Relaxed surfaces of Ga2AlAsSe3 (Cm)

Miller indices refer to the conventional cell with roughly a = 13.2 Å, b = 4.0 Å, c = 6.9 Å, beta = 98.9°. A slab's termination, or an adsorbate's site, needn't be the most stable one. Unless it was free, the lattice is the bulk crystal's, which may come from another functional.

A (001) slab (4 Al, 4 As, 8 Ga and 12 Se atoms), relaxed in r2SCAN+rVV10 with the first 10 atoms held:
28
Lattice="6.7835 0 0 2.2116 7.4241 0 0 0 27.3447" pbc="T T F"
As 1.334 1.623 11.598
As 2.44 5.335 11.598
Al 3.679 0.925 11.934
Al 4.785 4.637 11.934
Se 4.601 2.671 13.403
Se 5.707 6.383 13.403
Ga 6.914 1.982 13.672
Ga 8.02 5.694 13.672
Se 1.359 3.637 14.996
Se 2.465 7.349 14.996
Se 2.296 3.439 8.169
Se 3.462 6.867 8.159
Ga 2.629 1.224 8.598
Se 4.776 0.98 9.86
Se 5.797 4.54 9.855
Ga 2.432 7.322 10.248
Ga 1.169 3.703 10.286
Se 3.587 0.95 16.983
Se 4.62 4.696 17.028
Ga 6.036 0.426 17.204
Ga 6.972 3.804 17.196
As 8.141 5.66 18.237
Ga 5.834 6.353 18.33
As 6.875 2.018 18.739
Al 2.417 1.526 19.099
Al 3.445 4.845 19.238
Se 4.596 6.729 20.338
Se 3.448 2.989 20.609

A (010) slab (6 Al, 6 As, 12 Ga and 18 Se atoms), relaxed in r2SCAN+rVV10 with the first 14 atoms held:
42
Lattice="6.7894 0 0 2.0751 12.8356 0 0 0 23.6232" pbc="T T F"
Ga 6.782 0.012 10.843
Se 6.608 2.344 10.843
Al 2.048 2.95 10.843
As 2.107 5.419 10.843
Ga 4.356 6.328 10.843
Se 4.475 8.753 10.843
Se 6.587 11.839 10.843
Se 3.437 2.335 12.78
Se 5.55 5.421 12.78
Ga 7.819 6.43 12.78
Se 7.646 8.762 12.78
Al 3.086 9.368 12.78
As 3.145 11.837 12.78
Ga 5.393 12.746 12.78
Se 0.352 2.033 6.102
As 1.925 5.497 6.688
Se 6.519 12.113 6.819
Se 4.43 8.687 6.964
Ga 6.557 0.123 7.291
Al 1.901 3.193 7.36
Ga 3.976 6.468 7.402
Ga 7.818 6.412 8.82
Al 3.109 9.308 8.827
Ga 5.453 12.683 8.843
Se 5.534 5.362 8.921
Se 7.648 8.75 8.874
As 3.186 11.817 8.901
Se 3.443 2.326 8.951
Se 6.61 2.332 14.75
As 2.149 5.399 14.722
Se 4.481 8.743 14.672
Se 6.572 11.78 14.702
Al 2.072 2.89 14.796
Ga 4.416 6.265 14.781
Ga 8.856 12.83 14.803
Ga 2.939 0.051 16.222
Ga 7.594 6.541 16.332
Al 2.939 9.611 16.263
Se 3.393 2.269 16.659
Se 5.481 5.695 16.804
As 2.963 11.914 16.935
Se 1.389 8.451 17.521

A (001) slab (2 Al, 2 As, 4 Ga and 6 Se atoms), relaxed in r2SCAN+rVV10 with the first 6 atoms held:
14
Lattice="3.8733 0 0 -1.9366 6.5011 0 0 0 25.8088" pbc="T T F"
Se 0 3.647 10.543
Ga 0 6.06 10.813
Se 0 0.264 12.136
Se 1.937 3.133 13.672
Ga 1.937 5.407 14.216
As 0 6.233 15.441
Se 1.937 4.204 6.92
Ga 1.937 6.37 7.714
As 1.937 0.85 8.691
Al 1.937 3.302 9.08
Al 1.937 2.167 15.824
Se 0 2.587 17.229
Ga 0 5.045 17.625
Se 1.937 5.585 18.882

A (20-1) slab (3 Al, 3 As, 6 Ga and 9 Se atoms), relaxed in r2SCAN+rVV10 with the first 7 atoms held:
21
Lattice="3.8733 0 0 1.9366 8.6181 0 0 0 28.1679" pbc="T T F"
Se 1.937 3.977 12.026
Al 3.873 5.361 12.65
Se 3.873 0.777 13.449
Ga 1.937 2.25 13.733
Se 3.873 6.398 14.715
As 1.937 3.074 16.014
Ga 3.873 4.545 16.142
Se 3.873 8.119 6.903
Al 3.873 0.463 7.916
Se 1.937 4.91 8.033
Ga 3.873 6.077 8.73
Se 3.873 1.873 9.669
As 3.873 7.138 10.924
Ga 1.937 8.596 11.133
Se 1.937 8.489 17.084
Al 1.937 1.263 17.704
Se 3.873 5.279 18.484
Ga 1.937 6.759 18.857
Se 1.937 2.221 19.813
Ga 1.937 0.08 20.746
As 1.937 7.334 21.212

A (10-1) slab (4 Al, 4 As, 8 Ga and 12 Se atoms), relaxed in r2SCAN+rVV10 with the first 8 atoms held:
28
Lattice="3.8733 0 0 0 13.674 0 0 0 27.5342" pbc="T T F"
Al 0 4.404 11.248
Se 0 11.355 13.343
As 1.937 1.034 13.528
Se 1.937 7.857 13.483
Se 0 4.603 13.55
Ga 0 2.355 14.191
Ga 0 9.12 14.291
Al 1.937 12.411 14.435
Se 1.937 5.818 6.802
Se 0 9.211 6.975
Ga 0 6.6 7.894
Al 1.937 9.739 8.255
Se 1.937 3.357 10.193
Se 0 13.595 10.184
As 0 6.719 10.337
Se 1.937 10.319 10.437
Ga 1.937 1 11.044
Ga 1.937 8.008 10.993
Se 1.937 5.593 16.557
Se 0 2.155 16.691
As 0 8.918 16.765
Se 1.937 12.547 16.8
Ga 1.937 10.286 17.001
Ga 1.937 3.328 17.613
Al 0 6.59 17.664
As 1.937 3.058 20.035
Se 0 6.825 19.963
Ga 0 4.484 20.097

A (310) slab (4 Al, 4 As, 8 Ga and 12 Se atoms), relaxed in r2SCAN+rVV10 with the first 11 atoms held:
28
Lattice="6.7894 0 0 1.0376 8.657 0 0 0 26.2264" pbc="T T F"
Al 2.048 2.187 10.865
Se 6.608 1.738 11.272
Ga 4.356 7.291 11.469
As 2.107 6.617 12.079
Se 3.437 3.031 12.713
Ga 6.782 0.009 12.836
Se 5.55 7.918 13.514
Al 2.048 4.786 13.736
Se 6.608 4.337 14.143
Ga 3.318 1.233 14.341
As 1.07 0.559 14.951
Se 4.457 6.394 7.11
Al 3.131 7.835 8.334
Se 7.658 7.722 8.409
Ga 4.012 4.913 8.881
As 1.958 3.77 8.974
Se 3.47 0.449 9.844
Ga 1.06 5.868 9.936
Se 5.556 5.258 10.738
Se 3.445 5.556 15.559
Ga 6.792 2.637 15.828
Al 1.909 7.195 16.277
Se 4.485 1.846 16.378
Ga 3.224 3.768 17.338
Se 7.138 7.243 17.926
As 1.043 2.958 18.009
Ga 6.571 4.959 18.191
Se 4.413 4.807 19.095

A (201) slab (12 Al, 12 As, 24 Ga and 36 Se atoms), relaxed in r2SCAN+rVV10 with the first 48 atoms held:
84
Lattice="10.3053 0 0 2.1837 11.4128 0 0 0 31.8824" pbc="T T F"
As 5.33 0.952 11.275
As 6.058 4.756 11.275
As 6.786 8.56 11.275
Ga 3.056 1.387 11.998
Ga 3.784 5.191 11.998
Ga 4.512 8.995 11.998
Se 8.983 0.253 12.202
Se 9.711 4.057 12.202
Se 10.439 7.861 12.202
Al 6.913 0.649 13.147
Al 7.641 4.453 13.147
Al 8.368 8.258 13.147
Se 3.078 3.355 13.456
Se 3.806 7.159 13.456
Se 4.534 10.963 13.456
Ga 10.304 0 14.115
Ga 11.032 3.805 14.115
Ga 11.759 7.609 14.115
Se 6.604 2.68 14.502
Se 7.332 6.484 14.502
Se 8.06 10.288 14.502
As 10.479 1.939 15.58
As 11.207 5.743 15.58
As 11.935 9.547 15.58
Ga 8.205 2.374 16.303
Ga 8.933 6.178 16.303
Ga 9.661 9.982 16.303
Se 3.827 1.24 16.507
Se 4.555 5.044 16.507
Se 5.282 8.848 16.507
Al 1.756 1.636 17.452
Al 2.484 5.44 17.452
Al 3.212 9.244 17.452
Se 7.499 0.537 17.761
Se 8.227 4.341 17.761
Se 8.955 8.145 17.761
Ga 5.147 0.987 18.42
Ga 5.875 4.791 18.42
Ga 6.603 8.595 18.42
Se 1.448 3.667 18.807
Se 2.176 7.471 18.807
Se 2.904 11.275 18.807
As 5.322 2.925 19.885
As 6.05 6.729 19.885
As 6.778 10.534 19.885
Ga 3.049 3.36 20.608
Ga 3.777 7.164 20.608
Ga 4.504 10.969 20.608
As 1.696 8.239 6.946
As 2.154 10.704 6.92
Se 4.607 3.063 7.871
Se 5.274 6.884 7.903
Se 5.97 10.693 7.855
Ga 8.567 0.249 8.287
Ga 10.049 7.983 8.304
Al 3.838 10.954 8.732
Se 8.215 2.474 8.77
Se 8.88 6.074 8.814
Al 3.2 7.41 8.756
Al 2.832 3.406 9.205
Se 9.525 10.002 9.455
Ga 6.713 6.631 9.749
Ga 6.051 2.767 9.78
Ga 7.17 10.452 9.824
Se 1.447 1.681 10.14
Se 2.172 5.507 10.151
Se 2.915 9.306 10.301
Se 10.185 9.868 20.893
Se 8.928 2.565 21.068
Se 9.625 6.068 21.289
Al 8.082 10.589 21.898
Al 6.723 2.707 21.982
Al 7.247 6.364 22.006
Se 3.816 9.141 22.04
Se 2.208 1.503 22.08
Se 3.191 5.309 22.153
Ga 10.055 1 22.29
Ga 9.507 8.221 22.557
Ga 11.907 9.992 22.729
Ga 11.48 6.379 22.779
Se 7.221 8.56 23.173
Se 5.968 0.938 23.381
Se 6.504 4.65 23.36
As 11.174 8.205 24.309
